Relaxed structures: Y2MnGa8

In Y2MnGa8, one Y atom in 6 was replaced by Sr or La. All runs used one cell of 33 atoms, in which the atoms and the lattice relaxed.

Y2MnGa8 (Cmmm), spin-polarized, relaxed in PBEsol:
{"group": "Cmmm", "cell": {"a": 5.909, "b": 5.921, "c": 11.112}, "sites": [["Ga", "4f", 0.25, 0.25, 0.5], ["Ga", "4l", 0, 0.5, 0.3073], ["Ga", "8m", 0.25, 0.25, 0.1189], ["Mn", "2a", 0, 0, 0], ["Y", "4k", 0, 0, 0.3077]]}

Sr substituting for Y in Y2MnGa8 (Cmmm), 1 in 6, spin-polarized, relaxed in PBEsol:
{"group": "Cmm2", "cell": {"a": 5.952, "b": 17.883, "c": 11.154}, "sites": [["Ga", "2b", 0, 0.5, 0.3054], ["Ga", "2b", 0, 0.5, 0.694], ["Ga", "4c", 0.25, 0.25, 0.1193], ["Ga", "4c", 0.25, 0.25, 0.4998], ["Ga", "4c", 0.25, 0.25, 0.8804], ["Ga", "4e", 0, 0.1663, 0.6926], ["Ga", "4e", 0, 0.1689, 0.3074], ["Ga", "8f", 0.2472, 0.415, 0.5033], ["Ga", "8f", 0.2494, 0.4166, 0.8805], ["Ga", "8f", 0.2496, 0.4158, 0.1162], ["Mn", "2a", 0, 0, 0.9987], ["Mn", "4e", 0, 0.3321, 0.9982], ["Sr", "2a", 0, 0, 0.3099], ["Y", "2a", 0, 0, 0.6927], ["Y", "4e", 0, 0.332, 0.6945], ["Y", "4e", 0, 0.3343, 0.3075]]}

Sr substituting for Y in Y2MnGa8 (Cmmm), 1 in 6, spin-polarized, relaxed in r2SCAN (doubtful):
{"group": "Cmm2", "cell": {"a": 6.039, "b": 18.165, "c": 11.287}, "sites": [["Ga", "2b", 0, 0.5, 0.2968], ["Ga", "2b", 0, 0.5, 0.6948], ["Ga", "4c", 0.25, 0.25, 0.1238], ["Ga", "4c", 0.25, 0.25, 0.4999], ["Ga", "4c", 0.25, 0.25, 0.8768], ["Ga", "4e", 0, 0.1661, 0.6906], ["Ga", "4e", 0, 0.1695, 0.3089], ["Ga", "8f", 0.2469, 0.4147, 0.5043], ["Ga", "8f", 0.2486, 0.4166, 0.8773], ["Ga", "8f", 0.2487, 0.0854, 0.1194], ["Mn", "2a", 0, 0, 0.9992], ["Mn", "4e", 0, 0.3316, 0.9982], ["Sr", "2a", 0, 0, 0.3119], ["Y", "2a", 0, 0, 0.6913], ["Y", "4e", 0, 0.3318, 0.6926], ["Y", "4e", 0, 0.3347, 0.3102]]}

La substituting for Y in Y2MnGa8 (Cmmm), 1 in 6, spin-polarized, relaxed in PBEsol:
{"group": "Cmm2", "cell": {"a": 5.952, "b": 17.889, "c": 11.165}, "sites": [["Ga", "2b", 0, 0.5, 0.3043], ["Ga", "2b", 0, 0.5, 0.6942], ["Ga", "4c", 0.25, 0.25, 0.1189], ["Ga", "4c", 0.25, 0.25, 0.5004], ["Ga", "4c", 0.25, 0.25, 0.8801], ["Ga", "4e", 0, 0.1665, 0.692], ["Ga", "4e", 0, 0.1693, 0.3071], ["Ga", "8f", 0.2469, 0.4146, 0.5042], ["Ga", "8f", 0.2483, 0.4152, 0.1155], ["Ga", "8f", 0.2499, 0.4169, 0.881], ["La", "2a", 0, 0, 0.3093], ["Mn", "2a", 0, 0, 0.9995], ["Mn", "4e", 0, 0.3319, 0.9976], ["Y", "2a", 0, 0, 0.6929], ["Y", "4e", 0, 0.3324, 0.6951], ["Y", "4e", 0, 0.3343, 0.3074]]}

La substituting for Y in Y2MnGa8 (Cmmm), 1 in 6, spin-polarized, relaxed in r2SCAN (doubtful):
{"group": "Cmm2", "cell": {"a": 6.032, "b": 18.147, "c": 11.314}, "sites": [["Ga", "2b", 0, 0.5, 0.2981], ["Ga", "2b", 0, 0.5, 0.6946], ["Ga", "4c", 0.25, 0.25, 0.1234], ["Ga", "4c", 0.25, 0.25, 0.5005], ["Ga", "4c", 0.25, 0.25, 0.8763], ["Ga", "4e", 0, 0.1664, 0.6914], ["Ga", "4e", 0, 0.1698, 0.3071], ["Ga", "8f", 0.2476, 0.4143, 0.5052], ["Ga", "8f", 0.2487, 0.4167, 0.8774], ["Ga", "8f", 0.2488, 0.4142, 0.1188], ["La", "2a", 0, 0, 0.3115], ["Mn", "2a", 0, 0, 0.9995], ["Mn", "4e", 0, 0.3314, 0.9977], ["Y", "2a", 0, 0, 0.6914], ["Y", "4e", 0, 0.3321, 0.6928], ["Y", "4e", 0, 0.3346, 0.3105]]}
